Relaxed surfaces of SrBi2O4 (C2/m)

Miller indices refer to the conventional cell with roughly a = 19.2 Å, b = 4.3 Å, c = 6.1 Å, beta = 94.8°. A slab's termination, or an adsorbate's site, needn't be the most stable one. Unless it was free, the lattice is the bulk crystal's, which may come from another functional.

A (001) slab (8 Bi, 16 O and 4 Sr atoms), relaxed in r2SCAN+rVV10:
28
Lattice="4.328 0 0 2.164 9.6101 0 0 0 26.4453" pbc="T T F"
O 2.164 3.358 7.896
Bi 2.164 1.458 8.529
Sr 4.328 4.468 8.603
O 4.328 1.738 9.182
O 2.164 5.883 9.195
Bi 2.164 7.898 9.189
O 4.328 7.961 9.865
O 2.164 1.789 10.668
O 4.328 4.089 10.991
Bi 4.328 2.088 11.298
O 2.164 8.065 11.337
Sr 2.164 5.319 11.703
Bi 4.328 8.382 11.966
O 4.328 6.498 12.739
O 2.164 3.853 13.707
Bi 2.164 1.97 14.479
Sr 4.328 5.032 14.743
O 4.328 2.287 15.108
Bi 2.164 8.263 15.147
O 2.164 6.262 15.454
O 4.328 8.562 15.777
O 2.164 2.39 16.58
O 4.328 4.468 17.25
Bi 4.328 2.453 17.256
O 2.164 8.613 17.263
Sr 2.164 5.884 17.842
Bi 4.328 8.893 17.917
O 4.328 6.994 18.549

A (101) slab (16 Bi, 32 O and 8 Sr atoms), relaxed in r2SCAN+rVV10:
56
Lattice="4.328 0 0 0 20.483 0 0 0 27.7084" pbc="T T F"
Bi 0 19.485 7.802
O 0 14.74 7.872
Sr 2.164 16.007 8.205
O 0 17.546 8.335
O 2.164 19.706 8.427
Bi 0 13.105 9.031
O 2.164 13.564 9.568
O 0 20.189 9.836
Bi 2.164 0.213 10.322
Bi 2.164 10.258 10.611
O 2.164 16.338 10.6
O 2.164 5.534 10.653
Sr 0 17.694 10.941
Sr 0 6.8 11.027
O 0 14.05 10.976
O 2.164 8.329 11.188
O 0 10.509 11.242
Bi 2.164 14.518 11.49
O 2.164 19.137 11.614
Bi 2.164 3.926 11.854
O 0 4.375 12.39
O 2.164 11.027 12.626
Bi 0 11.518 13.132
O 0 16.828 13.27
Bi 0 0.961 13.403
O 0 7.162 13.422
Sr 2.164 8.504 13.75
O 2.164 4.94 13.765
O 2.164 1.36 13.944
Sr 2.164 18.279 13.958
Bi 0 5.339 14.306
O 0 19.621 14.286
O 0 9.955 14.439
Bi 0 15.265 14.576
O 2.164 15.757 15.083
O 0 1.925 15.318
Bi 2.164 2.374 15.855
O 2.164 7.646 16.095
Bi 2.164 12.265 16.218
O 0 16.274 16.466
O 2.164 18.454 16.521
O 0 12.734 16.732
Sr 0 19.984 16.682
Sr 0 9.089 16.768
O 2.164 0.766 17.056
O 2.164 10.445 17.108
Bi 2.164 16.525 17.098
Bi 2.164 6.087 17.386
O 0 6.594 17.872
O 2.164 13.219 18.14
Bi 0 13.678 18.678
O 2.164 7.077 19.281
O 0 9.237 19.374
Sr 2.164 10.776 19.504
O 0 12.043 19.836
Bi 0 7.298 19.907

A (301) slab (24 Bi, 48 O and 12 Sr atoms), relaxed in r2SCAN+rVV10:
84
Lattice="4.328 0 0 0 27.1143 0 0 0 31.38" pbc="T T F"
Bi 2.164 20.102 7.667
O 0 20.594 8.117
O 2.164 18.56 8.96
O 2.164 21.592 9.22
Sr 0 17.073 9.487
Bi 0 22.255 9.458
Bi 0 8.488 9.659
O 2.164 15.792 9.694
O 2.164 8.979 10.11
O 0 6.962 10.969
O 0 10 11.194
Sr 2.164 19.737 11.261
O 0 21.327 11.253
Bi 2.164 10.665 11.419
Bi 2.164 14.791 11.435
Sr 2.164 5.483 11.53
O 0 18.383 11.52
O 0 15.429 11.726
O 0 4.207 11.763
Bi 2.164 24.055 12.082
O 0 24.562 12.526
O 2.164 16.454 12.802
Bi 0 17.096 13.089
O 2.164 9.785 13.238
Sr 0 8.177 13.254
Bi 0 3.25 13.534
O 2.164 6.837 13.536
O 2.164 22.653 13.514
O 2.164 25.655 13.536
Bi 0 26.325 13.741
O 2.164 3.884 13.818
O 2.164 19.733 13.767
Sr 0 21.346 13.756
Bi 0 12.653 14.039
O 2.164 13.176 14.488
O 0 4.97 14.832
Bi 2.164 5.582 15.133
O 0 11.255 15.482
O 0 14.269 15.479
O 0 25.565 15.623
Sr 2.164 9.926 15.715
Bi 2.164 14.929 15.728
Bi 2.164 18.943 15.652
Sr 2.164 23.946 15.665
O 0 8.307 15.757
O 0 19.602 15.901
O 0 22.617 15.898
Bi 2.164 1.176 16.247
O 0 1.787 16.548
O 2.164 20.696 16.892
Bi 0 21.219 17.341
O 2.164 2.873 17.562
Bi 0 7.547 17.639
Sr 0 12.525 17.623
O 2.164 14.138 17.613
Bi 0 3.507 17.846
O 2.164 8.216 17.844
O 2.164 27.034 17.844
O 2.164 11.219 17.866
O 2.164 24.087 18.142
Sr 0 25.695 18.126
Bi 0 16.776 18.291
O 2.164 17.418 18.578
O 0 9.31 18.854
Bi 2.164 9.817 19.298
O 0 2.551 19.617
O 0 18.443 19.654
Sr 2.164 1.274 19.85
O 0 15.489 19.86
Bi 2.164 19.081 19.945
Bi 2.164 23.207 19.961
O 0 12.545 20.127
Sr 2.164 14.134 20.119
O 0 23.872 20.186
O 0 26.91 20.411
O 2.164 24.892 21.27
O 2.164 18.08 21.686
Bi 0 25.384 21.721
Bi 0 11.616 21.922
Sr 0 16.798 21.893
O 2.164 12.28 22.16
O 2.164 15.312 22.42
O 0 13.277 23.263
Bi 2.164 13.77 23.713
